Relaxed surfaces of FeCrP2O8 (P21/m)

Miller indices refer to the conventional cell with roughly a = 4.8 Å, b = 5.8 Å, c = 10.0 Å, beta = 91.0°. A slab's termination, or an adsorbate's site, needn't be the most stable one. Unless it was free, the lattice is the bulk crystal's, which may come from another functional.

A (101) slab (12 Cr, 12 Fe, 96 O and 24 P atoms), relaxed in r2SCAN+U:
144
Lattice="5.7078 0 0 0 21.9455 0 0 0 26.3874" pbc="T T F"
O 0.164 3.555 7.238
O 2.69 3.555 7.238
O 0.164 14.527 7.238
O 2.69 14.527 7.238
O 1.427 9.169 7.443
O 1.427 20.141 7.443
Fe 4.281 2.76 7.916
Fe 4.281 13.733 7.916
O 4.281 9.777 7.961
O 4.281 20.75 7.962
P 1.427 3.86 8.081
P 1.427 14.832 8.081
O 3.091 1.032 8.472
O 5.471 1.032 8.472
O 1.427 5.331 8.541
Cr 4.281 7.947 8.525
O 3.091 12.005 8.472
O 5.471 12.005 8.472
O 1.427 16.304 8.541
Cr 4.281 18.92 8.525
O 4.281 6.024 8.656
O 4.281 16.997 8.655
P 4.281 0.068 8.814
P 4.281 11.041 8.814
P 1.427 8.988 8.896
P 1.427 19.96 8.896
O 1.427 3.014 9.36
O 0.245 7.989 9.386
O 2.609 7.989 9.386
O 1.427 13.987 9.36
O 0.245 18.962 9.386
O 2.609 18.962 9.386
O 4.281 3.664 9.572
O 4.281 14.637 9.572
Cr 1.427 1.144 9.657
Cr 1.427 12.116 9.657
O 1.427 10.179 9.834
O 1.427 21.152 9.834
P 4.281 5.138 9.891
P 4.281 16.11 9.891
Fe 1.427 6.392 10.156
Fe 1.427 17.365 10.157
O 4.281 10.629 10.269
O 4.281 21.602 10.269
O 3.097 5.485 10.853
O 5.465 5.485 10.853
O 3.097 16.458 10.853
O 5.465 16.458 10.853
O 0.246 1.457 11.34
O 2.608 1.457 11.34
O 0.246 12.429 11.34
O 2.608 12.429 11.34
O 1.427 7.296 11.867
O 1.427 18.268 11.867
Fe 4.281 0.5 11.99
Fe 4.281 11.473 11.99
O 4.281 7.7 12.157
O 4.281 18.672 12.156
P 1.427 1.797 12.323
P 1.427 12.77 12.323
Cr 4.281 5.785 12.504
Cr 4.281 16.758 12.504
O 1.427 3.249 12.752
O 4.281 3.891 12.846
O 3.086 9.874 12.753
O 5.476 9.874 12.753
O 1.427 14.221 12.752
O 4.281 14.864 12.846
O 3.086 20.847 12.753
O 5.476 20.847 12.753
P 4.281 8.901 13.073
P 4.281 19.874 13.073
P 1.427 6.868 13.314
P 1.427 17.841 13.314
O 1.427 0.906 13.541
O 1.427 11.878 13.541
O 4.281 1.548 13.635
O 0.232 5.895 13.634
O 2.622 5.895 13.634
O 4.281 12.521 13.635
O 0.232 16.868 13.634
O 2.622 16.868 13.634
Cr 1.427 9.984 13.884
Cr 1.427 20.957 13.884
P 4.281 2.999 14.064
P 4.281 13.972 14.064
O 1.427 8.07 14.231
O 1.427 19.042 14.231
Fe 1.427 4.297 14.397
Fe 1.427 15.269 14.397
O 4.281 8.474 14.52
O 4.281 19.446 14.52
O 3.1 3.34 15.047
O 5.462 3.34 15.047
O 3.1 14.312 15.047
O 5.462 14.312 15.047
O 0.243 10.284 15.534
O 2.611 10.284 15.534
O 0.243 21.256 15.534
O 2.611 21.256 15.534
O 1.427 5.14 16.119
O 1.427 16.113 16.118
Fe 4.281 9.377 16.231
Fe 4.281 20.35 16.231
P 1.427 10.632 16.496
P 1.427 21.604 16.496
O 4.281 5.59 16.553
O 4.281 16.563 16.553
Cr 4.281 3.653 16.73
Cr 4.281 14.626 16.73
O 1.427 1.132 16.815
O 1.427 12.105 16.815
O 4.281 1.782 17.027
O 3.099 7.78 17.001
O 5.463 7.78 17.001
O 4.281 12.755 17.027
O 3.099 18.753 17.001
O 5.463 18.753 17.001
P 4.281 6.782 17.491
P 4.281 17.754 17.491
P 1.427 4.728 17.573
P 1.427 15.701 17.573
O 1.427 9.745 17.732
O 1.427 20.718 17.732
O 4.281 10.438 17.846
O 4.281 21.411 17.846
O 0.237 3.764 17.915
O 2.617 3.764 17.915
Cr 1.427 7.822 17.862
O 0.237 14.737 17.915
O 2.617 14.737 17.915
Cr 1.427 18.795 17.862
P 4.281 0.937 18.306
P 4.281 11.91 18.306
O 1.427 5.992 18.426
O 1.427 16.965 18.426
Fe 1.427 2.036 18.471
Fe 1.427 13.009 18.471
O 4.281 6.601 18.945
O 4.281 17.573 18.945
O 3.018 1.242 19.149
O 5.544 1.242 19.149
O 3.018 12.215 19.149
O 5.544 12.215 19.149

A (102) slab (16 Cr, 16 Fe, 128 O and 32 P atoms), relaxed in r2SCAN+U:
192
Lattice="5.7078 0 0 0 27.5664 0 0 0 27.5993" pbc="T T F"
O 2.329 0.905 6.998
O 0.523 14.689 6.998
O 4.347 9.558 7.093
O 4.208 23.341 7.094
O 4.526 12.094 7.168
O 4.032 25.877 7.167
Cr 4.075 0.153 7.664
O 4.553 2.035 7.705
Cr 4.485 13.936 7.664
O 4.007 15.818 7.705
P 4.404 10.754 7.916
P 4.151 24.537 7.916
O 2.465 13.526 8.229
O 0.387 27.31 8.23
P 1.633 0.705 8.345
P 1.22 14.488 8.345
O 0.244 6.717 8.465
O 2.754 6.718 8.458
O 0.091 20.499 8.457
O 2.601 20.503 8.466
O 3.166 3.934 8.836
O 5.397 17.717 8.836
P 4.392 2.951 8.901
O 5.538 4.019 8.923
Fe 4.352 5.794 8.86
P 4.172 16.734 8.901
O 3.025 17.803 8.922
Fe 4.201 19.578 8.86
O 5.581 10.75 9.042
O 3.197 10.865 9.005
Fe 1.493 11.856 9.016
O 0.135 13.526 8.995
O 2.972 24.534 9.04
O 5.357 24.647 9.006
Fe 1.353 25.639 9.016
O 2.717 27.309 8.996
O 1.364 1.861 9.253
O 1.49 15.644 9.253
P 1.501 6.749 9.355
P 1.343 20.533 9.355
Cr 1.503 3.699 10.002
Cr 1.353 17.483 10.001
O 4.316 2.092 10.149
O 4.25 15.876 10.149
O 1.494 8.006 10.248
O 1.345 21.789 10.248
O 1.52 5.553 10.33
O 1.329 19.336 10.329
O 4.337 8.588 10.52
O 4.208 22.371 10.52
O 4.343 6.08 10.727
Cr 4.351 10.526 10.696
O 4.208 19.863 10.727
Cr 4.2 24.309 10.696
O 1.543 12.242 10.813
O 1.305 26.026 10.813
O 4.324 12.431 11.064
O 4.234 26.214 11.064
P 4.332 7.404 11.453
P 4.21 21.188 11.453
O 0.293 3.424 11.709
O 2.647 3.409 11.723
O 0.216 17.193 11.725
O 2.57 17.206 11.707
O 0.296 10.289 11.858
O 2.698 10.278 11.883
O 0.145 24.063 11.881
O 2.547 24.072 11.86
P 1.501 11.28 11.996
P 1.343 25.063 11.996
Fe 4.32 2.316 12.056
Fe 1.476 8.505 12.094
Fe 4.25 16.099 12.056
Fe 1.357 22.288 12.094
O 3.057 0.545 12.292
O 5.452 0.534 12.294
P 4.316 13.3 12.302
O 3.109 14.318 12.294
O 5.503 14.328 12.292
P 4.243 27.083 12.302
O 3.143 7.434 12.48
O 5.509 7.443 12.49
O 3.03 21.222 12.488
O 5.396 21.221 12.483
P 1.462 3.435 12.762
P 1.404 17.218 12.762
O 1.467 12.112 13.248
O 1.375 25.896 13.249
Cr 1.405 0.291 13.431
Cr 1.447 14.074 13.431
O 1.436 2.207 13.639
O 1.474 4.68 13.625
O 4.312 12.459 13.554
O 1.429 15.99 13.639
O 1.4 18.464 13.625
O 4.249 26.242 13.554
O 4.315 2.852 13.937
O 4.321 5.325 13.923
O 4.273 16.635 13.938
O 4.244 19.108 13.924
O 1.456 8.856 14.009
O 1.359 22.64 14.008
Cr 4.312 7.241 14.132
Cr 4.224 21.025 14.132
O 4.298 9.203 14.312
O 4.21 22.986 14.312
P 4.326 4.097 14.8
P 4.269 17.88 14.801
O 0.222 0.103 15.081
O 2.587 0.084 15.074
O 0.265 13.875 15.077
O 2.631 13.879 15.077
O 0.257 6.987 15.269
O 2.651 6.996 15.27
P 1.448 8.015 15.261
O 0.17 20.773 15.272
O 2.565 20.779 15.267
P 1.36 21.799 15.261
Fe 1.476 5.217 15.506
Fe 4.298 12.811 15.469
Fe 1.422 19 15.506
Fe 4.257 26.594 15.468
P 4.261 10.036 15.565
P 4.191 23.819 15.565
O 3.066 11.038 15.679
O 5.468 11.025 15.702
O 3.001 24.824 15.684
O 5.404 24.804 15.698
O 5.511 4.113 15.839
O 5.457 17.905 15.837
O 3.157 4.118 15.853
O 3.103 17.893 15.856
P 1.408 0.128 16.11
P 1.448 13.911 16.11
O 1.433 8.883 16.5
O 1.364 22.667 16.499
O 4.216 9.073 16.748
O 4.152 22.855 16.748
O 1.442 1.452 16.835
O 1.455 15.235 16.836
Cr 1.411 10.789 16.866
Cr 1.35 24.573 16.866
O 1.443 12.727 17.042
O 1.393 26.511 17.042
O 4.343 1.978 17.231
O 4.337 15.762 17.233
O 4.307 13.309 17.314
O 4.276 27.092 17.314
O 1.465 5.438 17.413
O 1.423 19.222 17.413
Cr 4.355 3.831 17.56
Cr 4.32 17.615 17.561
P 4.308 0.783 18.207
P 4.318 14.566 18.207
O 4.239 5.668 18.32
O 4.189 19.453 18.315
Fe 4.259 9.459 18.545
O 0.172 10.566 18.515
Fe 4.202 23.242 18.545
O 0.113 24.35 18.518
O 2.687 3.512 18.635
O 5.598 7.786 18.57
O 2.557 10.449 18.56
O 2.648 17.296 18.639
O 5.548 21.57 18.568
O 2.498 24.23 18.558
Fe 1.453 1.739 18.702
O 0.316 3.593 18.727
P 1.544 4.579 18.66
Fe 1.461 15.521 18.703
O 0.277 17.38 18.727
P 1.502 18.364 18.661
O 3.054 0.823 19.101
O 5.564 0.806 19.1
O 3.062 14.599 19.099
O 5.572 14.596 19.103
P 4.509 6.827 19.224
P 4.461 20.61 19.221
O 3.267 7.79 19.334
O 3.218 21.573 19.335
P 1.345 10.562 19.645
P 1.289 24.344 19.646
O 1.708 5.494 19.856
Cr 1.247 7.38 19.902
O 1.668 19.279 19.857
Cr 1.198 21.162 19.9
O 1.212 9.223 20.394
O 1.158 23.005 20.394
O 1.404 11.759 20.466
O 1.35 25.54 20.468
O 5.206 6.633 20.571
O 5.158 20.412 20.568

A (001) slab (4 Cr, 4 Fe, 32 O and 8 P atoms), relaxed in r2SCAN+U:
48
Lattice="4.747 0 0 0 5.7078 0 0 0 34.9923" pbc="T T F"
O 0.298 4.281 7.098
P 4.644 4.281 8.49
O 3.151 4.281 8.81
O 0.586 3.082 9.375
O 0.586 5.48 9.375
Fe 4.545 1.427 10.082
Cr 1.984 4.281 10.308
O 3.005 0.24 10.953
O 3.005 2.614 10.953
O 0.848 1.427 11.617
P 2.364 1.427 11.755
O 0.968 4.281 11.986
O 2.722 1.427 13.22
P 1.303 4.281 13.454
O 2.798 4.281 13.693
O 0.614 3.083 14.208
O 0.614 5.478 14.208
Cr 1.593 1.427 14.826
Fe 3.931 4.281 15.238
O 2.933 0.247 15.834
O 2.933 2.607 15.834
O 0.406 1.427 16.348
P 3.663 1.427 16.581
O 0.142 4.281 16.933
O 3.356 1.427 18.06
P 4.582 4.281 18.412
O 3.092 4.281 18.644
O 0.566 3.101 19.158
O 0.566 5.461 19.158
Fe 4.314 1.427 19.754
Cr 1.905 4.281 20.167
O 2.884 0.229 20.784
O 2.884 2.624 20.784
O 0.701 1.427 21.299
P 2.195 1.427 21.538
O 0.775 4.281 21.772
O 2.53 1.427 23.006
P 1.134 4.281 23.237
O 2.649 4.281 23.374
O 0.492 3.093 24.038
O 0.492 5.468 24.038
Cr 1.514 1.427 24.684
Fe 3.699 4.281 24.91
O 2.912 0.228 25.617
O 2.912 2.626 25.617
O 0.346 1.427 26.182
P 3.6 1.427 26.502
O 3.2 1.427 27.894

A (11-1) slab (12 Cr, 12 Fe, 96 O and 24 P atoms), relaxed in r2SCAN+U:
144
Lattice="7.4238 0 0 1.6191 20.7872 0 0 0 24.9184" pbc="T T F"
O 5.734 8.418 6.975
O 2.832 18.812 6.975
O 1.344 0.548 7.208
O 5.865 10.942 7.208
Cr 7.392 7.494 7.588
Cr 4.49 17.888 7.588
O 1.772 6.956 7.674
O 6.293 17.35 7.674
O 7.636 3.68 7.801
O 4.734 14.073 7.801
Fe 1.439 2.283 7.932
Fe 5.96 12.677 7.932
P 5.852 9.59 7.95
P 2.95 19.983 7.95
O 6.603 5.916 8.098
O 3.701 16.309 8.098
O 3.28 2.001 8.541
O 7.313 9.161 8.53
O 7.801 12.395 8.541
O 4.41 19.555 8.53
P 6.734 4.528 8.738
P 3.831 14.922 8.738
O 5.366 3.912 8.956
O 2.464 14.306 8.956
P 2.304 6.704 9.123
O 4.908 9.74 9.111
P 6.826 17.098 9.123
O 2.006 20.134 9.111
O 3.664 7.364 9.305
O 8.185 17.758 9.305
O 2.342 5.199 9.403
O 6.863 15.592 9.403
O 1.361 2.372 9.888
O 5.883 12.765 9.888
P 2.876 1.903 10.023
O 1.233 7.346 10.047
P 7.398 12.297 10.023
O 5.755 17.739 10.047
O 7.258 4.591 10.224
O 4.356 14.985 10.224
Fe 8.03 9.066 10.513
O 2.512 9.737 10.511
Fe 5.128 19.46 10.513
O 7.033 20.131 10.511
O 2.974 0.54 10.627
Cr 4.234 8.68 10.608
O 7.495 10.933 10.626
Cr 8.755 19.073 10.608
O 5.946 1.832 10.778
O 3.044 12.225 10.778
O 3.418 3.032 10.936
Fe 5.36 3.703 10.943
Cr 1.626 4.14 10.878
O 7.94 13.426 10.936
Fe 2.458 14.097 10.943
Cr 6.148 14.534 10.877
O 6.155 8.251 11.115
O 3.253 18.645 11.115
O 4.609 5.424 11.326
O 1.707 15.818 11.326
P 5.84 0.509 11.5
P 2.938 10.903 11.5
O 4.316 10.323 11.953
O 8.838 20.716 11.953
O 3.543 7.571 12.051
O 8.065 17.964 12.051
O 0.874 3.063 12.276
O 2.278 5.373 12.327
P 3.683 6.091 12.312
O 5.395 13.456 12.276
O 6.799 15.766 12.327
P 8.205 16.485 12.312
O 4.868 0.614 12.642
P 6.58 7.979 12.606
O 7.985 8.697 12.591
O 1.966 11.007 12.642
P 3.677 18.373 12.606
O 5.083 19.091 12.591
O 6.72 6.499 12.867
O 3.818 16.893 12.867
O 5.947 3.747 12.966
O 3.045 14.141 12.966
P 7.325 3.167 13.418
P 4.423 13.561 13.418
O 5.654 8.646 13.592
O 2.751 19.039 13.592
O 4.108 5.819 13.804
O 8.629 16.212 13.804
O 2.323 0.644 13.983
Cr 1.213 9.93 14.041
Fe 4.903 10.367 13.975
O 6.845 11.038 13.983
Cr 5.734 20.324 14.041
Fe 2 20.76 13.975
O 7.219 1.844 14.141
O 4.317 12.238 14.141
O 2.768 3.137 14.292
Cr 6.029 5.39 14.311
O 7.289 13.53 14.292
Cr 3.127 15.784 14.311
O 7.751 4.333 14.407
Fe 2.233 5.004 14.405
O 4.849 14.726 14.407
Fe 6.755 15.397 14.405
O 3.005 9.479 14.695
O 7.526 19.872 14.695
P 2.865 1.773 14.895
O 1.606 6.724 14.872
P 7.387 12.167 14.895
O 6.127 17.118 14.872
O 4.38 1.304 15.03
O 1.478 11.698 15.03
O 7.921 8.871 15.515
O 5.019 19.265 15.515
O 6.6 6.706 15.614
O 3.697 17.1 15.614
O 5.355 4.33 15.808
P 7.959 7.366 15.796
O 2.452 14.723 15.808
P 5.057 17.76 15.796
O 4.897 10.158 15.962
O 1.995 20.551 15.962
P 3.529 9.542 16.18
P 8.051 19.935 16.18
O 2.462 1.675 16.377
O 2.95 4.908 16.389
O 6.983 12.069 16.377
O 7.472 15.302 16.389
O 3.66 8.154 16.82
O 8.181 18.548 16.82
Fe 4.303 1.393 16.987
P 4.411 4.48 16.968
Fe 1.401 11.787 16.987
P 1.509 14.874 16.968
O 2.627 10.39 17.117
O 7.148 20.784 17.117
O 1.068 7.114 17.244
O 5.589 17.507 17.244
Cr 2.871 6.576 17.33
Cr 7.393 16.97 17.33
O 4.398 3.128 17.71
O 1.495 13.522 17.71
O 4.529 5.652 17.943
O 1.627 16.046 17.943

A (102) slab (16 Cr, 16 Fe, 128 O and 32 P atoms), relaxed in r2SCAN+U:
192
Lattice="5.7078 0 0 0 27.5664 0 0 0 30.9711" pbc="T T F"
O 0.529 0.837 6.999
O 4.36 23.282 7.138
O 4.542 25.816 7.199
Cr 4.492 0.091 7.671
O 4.003 1.977 7.673
P 4.422 24.479 7.956
O 2.473 27.251 8.238
P 1.227 0.644 8.345
O 0.07 6.667 8.405
O 2.577 6.669 8.413
O 5.393 3.875 8.805
Fe 4.18 5.744 8.829
P 4.17 2.894 8.868
O 3.025 3.967 8.895
O 3.217 24.604 9.049
Fe 1.512 25.591 9.041
O 0.145 27.257 9.009
O 5.606 24.485 9.079
O 1.499 1.807 9.242
P 1.321 6.7 9.316
Cr 1.347 3.644 9.968
O 4.245 2.03 10.115
O 1.318 7.945 10.213
O 2.286 11.346 10.235
O 1.309 5.495 10.278
O 4.092 8.692 10.53
O 4.357 22.366 10.509
O 4.185 6.152 10.657
O 4.358 19.824 10.652
Cr 4.376 24.252 10.74
O 1.563 25.976 10.843
Cr 4.041 10.633 10.932
O 4.464 12.522 10.986
O 4.348 26.17 11.123
P 4.15 7.464 11.406
P 4.359 21.093 11.358
O 0.307 10.28 11.517
P 1.586 11.181 11.589
O 0.212 3.348 11.686
O 2.563 3.373 11.671
O 0.205 17.235 11.906
O 2.723 17.233 11.899
O 0.336 24.014 11.912
O 2.714 24.008 11.935
Fe 4.244 2.263 12.017
P 1.528 25.031 12.035
Fe 1.327 8.495 12.071
O 2.668 10.203 12.229
P 4.34 13.43 12.2
O 3.133 14.439 12.159
O 5.491 14.498 12.216
O 3.127 0.496 12.333
O 5.531 0.509 12.333
Fe 4.318 16.3 12.298
P 4.342 27.053 12.345
O 5.345 7.481 12.427
Fe 1.507 22.292 12.396
O 2.983 7.409 12.454
O 1.367 12.359 12.48
O 3.16 21.238 12.458
O 5.556 21.24 12.458
P 1.397 3.398 12.725
P 1.466 17.233 12.79
Cr 1.462 14.162 13.268
O 1.498 25.87 13.286
O 4.281 12.548 13.43
Cr 1.472 0.275 13.503
O 1.433 2.195 13.639
O 1.375 4.664 13.556
O 4.34 26.227 13.61
O 1.475 15.995 13.706
O 1.465 18.457 13.73
O 4.219 5.292 13.839
O 4.256 2.81 13.88
O 1.296 8.846 13.982
O 4.329 19.06 14.001
Cr 4.196 7.213 14.081
Cr 4.352 20.988 14.134
O 4.307 16.566 14.181
O 1.509 22.688 14.193
O 4.217 9.148 14.298
O 4.371 22.918 14.458
P 4.237 4.069 14.717
O 0.251 13.836 14.945
P 4.307 17.876 14.939
O 2.6 13.826 14.963
O 0.303 0.103 15.174
O 2.666 0.116 15.171
O 0.147 6.956 15.212
O 2.536 6.972 15.195
P 1.331 7.993 15.222
O 0.299 20.758 15.316
O 2.708 20.755 15.321
Fe 1.381 5.221 15.431
Fe 4.279 12.813 15.358
P 1.509 21.747 15.4
P 4.214 10.009 15.532
Fe 4.342 26.534 15.502
O 3.015 11.001 15.611
O 5.424 10.998 15.615
Fe 1.443 18.943 15.573
P 4.392 23.762 15.711
O 3.187 24.783 15.738
O 5.577 24.8 15.721
O 3.057 4.073 15.762
O 5.421 4.086 15.759
P 1.416 13.88 15.992
O 3.122 17.93 15.969
O 5.471 17.92 15.987
P 1.487 0.12 16.216
O 1.352 8.838 16.475
O 1.506 22.607 16.634
O 4.215 9.068 16.739
Cr 1.371 10.768 16.798
O 1.415 15.19 16.75
O 1.393 12.696 16.93
Cr 1.527 24.543 16.852
O 4.427 22.909 16.951
O 1.468 1.379 17.053
O 1.504 26.463 17.095
O 4.257 13.299 17.202
O 4.247 15.761 17.225
O 4.291 1.994 17.294
O 1.384 5.528 17.323
Cr 4.252 3.914 17.43
O 4.349 27.092 17.377
O 1.441 19.208 17.501
O 4.225 5.885 17.646
Cr 4.26 17.594 17.664
P 4.256 14.524 18.141
P 4.327 0.791 18.208
Fe 4.217 9.464 18.536
O 0.167 10.516 18.474
O 2.563 10.518 18.474
O 4.355 19.397 18.454
O 0.378 24.274 18.506
O 2.74 24.346 18.48
O 0.193 3.68 18.6
O 2.597 3.693 18.6
P 1.382 4.702 18.588
Fe 1.404 15.456 18.633
O 0.231 17.258 18.715
P 1.382 18.326 18.731
O 3.054 21.553 18.705
O 2.589 17.317 18.772
Fe 1.48 1.925 18.917
P 4.196 6.725 18.897
Fe 4.396 23.26 18.862
O 3.01 7.748 18.997
O 5.388 7.742 19.02
O 2.999 14.523 19.032
O 5.517 14.522 19.026
O 5.512 0.841 19.247
O 3.161 0.816 19.263
P 4.136 20.574 19.345
O 5.415 21.475 19.416
P 1.573 24.292 19.527
P 1.364 10.663 19.574
O 1.376 5.586 19.81
O 1.259 19.234 19.945
Cr 1.681 21.123 20.002
O 4.161 5.78 20.089
Cr 1.348 7.503 20.192
O 1.366 11.931 20.28
O 1.538 25.604 20.276
O 1.367 9.389 20.423
O 1.63 23.064 20.404
O 3.437 20.41 20.699
O 4.404 23.811 20.72
O 4.415 26.26 20.655
O 1.478 2.159 20.818
Cr 4.377 0.545 20.965
P 4.402 25.055 21.617
O 4.225 2.382 21.69
O 5.579 4.499 21.923
Fe 4.212 6.165 21.891
O 2.506 7.152 21.882
O 0.117 7.271 21.853
O 2.699 0.223 22.039
O 0.331 0.314 22.128
P 1.554 1.295 22.065
Fe 1.544 26.011 22.104
O 3.146 25.086 22.52
O 5.653 25.088 22.528
P 4.497 3.545 22.587
O 3.25 4.505 22.693
P 1.302 7.277 22.976
O 1.721 2.212 23.26
Cr 1.232 4.098 23.261
O 1.182 5.94 23.732
O 1.363 8.474 23.793
O 5.195 3.353 23.933

A (012) slab (12 Cr, 12 Fe, 96 O and 24 P atoms), relaxed in r2SCAN+U:
144
Lattice="4.747 0 0 0.4161 30.0776 0 0 0 24.52" pbc="T T F"
O 0.552 1.545 7.12
O 0.76 16.583 7.12
O 1.442 9.152 7.152
O 1.651 24.19 7.151
O 3.241 4.029 7.471
O 3.449 19.067 7.472
O 3.642 11.503 7.562
O 3.851 26.542 7.562
O 0.643 6.788 8.025
O 1.583 14.235 8.013
O 0.852 21.827 8.025
O 1.792 29.274 8.012
Cr 2.057 5.443 8.122
Cr 2.265 20.482 8.122
P 0.518 0.557 8.18
P 1.509 8.142 8.19
Fe 4.865 12.887 8.182
P 0.726 15.595 8.18
P 1.718 23.182 8.189
Fe 5.074 27.927 8.182
O 2.886 7.393 8.357
O 4.098 14.881 8.446
O 3.094 22.432 8.356
O 4.306 29.92 8.446
O 0.804 4.116 8.604
O 1.012 19.154 8.603
O 1.361 11.606 8.725
O 1.569 26.645 8.724
P 4.062 3.916 8.756
P 4.27 18.955 8.756
P 2.853 11.413 8.875
P 3.062 26.452 8.875
O 3.369 5.184 9.486
O 3.578 20.223 9.486
O 1.157 0.974 9.584
O 0.939 8.533 9.626
O 3.503 12.695 9.6
O 1.365 16.013 9.585
O 1.147 23.573 9.625
O 3.711 27.734 9.6
O 3.821 2.727 9.681
Fe 4.261 6.995 9.738
Cr 2.645 14.463 9.732
O 4.029 17.766 9.681
Fe 4.469 22.034 9.738
Cr 2.854 29.503 9.731
O 3.102 10.214 9.774
O 3.311 25.253 9.773
O 0.667 5.95 10.935
O 1.357 13.529 10.879
O 0.876 20.989 10.934
O 1.566 28.568 10.879
Fe 0.115 1.867 11.077
Cr 1.903 9.44 11.124
Fe 0.324 16.906 11.077
Cr 2.112 24.479 11.123
O 3.442 0.32 11.218
O 3.238 7.9 11.175
O 3.65 15.359 11.218
O 3.447 22.939 11.174
O 0.919 11.124 11.699
O 1.127 26.163 11.698
O 1.085 3.556 11.781
O 1.294 18.595 11.78
P 0.362 4.927 12.008
P 1.606 12.499 11.968
P 0.571 19.966 12.007
P 1.815 27.538 11.968
O 3.627 4.751 12.205
O 3.086 12.314 12.222
O 3.836 19.79 12.204
O 3.295 27.353 12.222
O 1.244 0.935 12.298
O 0.703 8.498 12.315
O 1.453 15.974 12.298
O 0.912 23.537 12.315
P 3.968 8.322 12.513
P 4.177 23.361 12.512
P 2.724 0.75 12.552
P 2.933 15.789 12.552
O 3.245 9.693 12.739
O 3.454 24.732 12.739
O 3.412 2.125 12.822
O 3.62 17.164 12.821
O 1.092 5.349 13.346
O 0.889 12.929 13.302
O 1.301 20.388 13.345
O 1.097 27.968 13.302
Cr 2.427 3.809 13.397
Fe 4.215 11.382 13.443
Cr 2.636 18.848 13.396
Fe 4.424 26.421 13.443
O 3.663 7.299 13.586
O 3.182 14.759 13.641
O 3.872 22.338 13.585
O 3.389 29.798 13.641
O 1.228 3.035 14.747
O 1.437 18.074 14.746
Fe 4.816 6.254 14.782
O 0.51 10.522 14.839
Cr 1.894 13.825 14.788
Fe 5.025 21.293 14.782
O 0.718 25.561 14.839
Cr 2.102 28.863 14.789
O 0.828 0.554 14.92
O 3.391 4.715 14.895
O 3.174 12.275 14.935
O 1.036 15.593 14.92
O 3.6 19.755 14.894
O 3.382 27.314 14.936
O 0.961 8.065 15.034
O 1.169 23.104 15.033
P 1.477 1.836 15.645
P 1.686 16.875 15.645
O 2.97 1.643 15.796
P 0.269 9.333 15.764
O 3.178 16.682 15.795
P 0.477 24.372 15.764
O 3.527 9.133 15.917
O 3.735 24.172 15.916
O 0.441 13.407 16.074
O 0.649 28.445 16.074
O 1.445 5.856 16.164
O 1.653 20.895 16.163
Fe 4.212 0.361 16.338
P 2.821 5.106 16.331
P 3.813 12.693 16.34
Fe 4.42 15.4 16.338
P 3.03 20.146 16.33
P 4.021 27.731 16.34
Cr 2.274 7.806 16.398
Cr 2.482 22.845 16.398
O 3.687 6.461 16.495
O 2.956 14.053 16.507
O 3.896 21.5 16.495
O 3.163 29.092 16.508
O 0.688 1.746 16.958
O 1.09 9.221 17.048
O 0.897 16.785 16.958
O 1.298 24.259 17.049
O 2.888 4.098 17.369
O 3.779 11.705 17.4
O 3.097 19.136 17.368
O 3.987 26.743 17.4
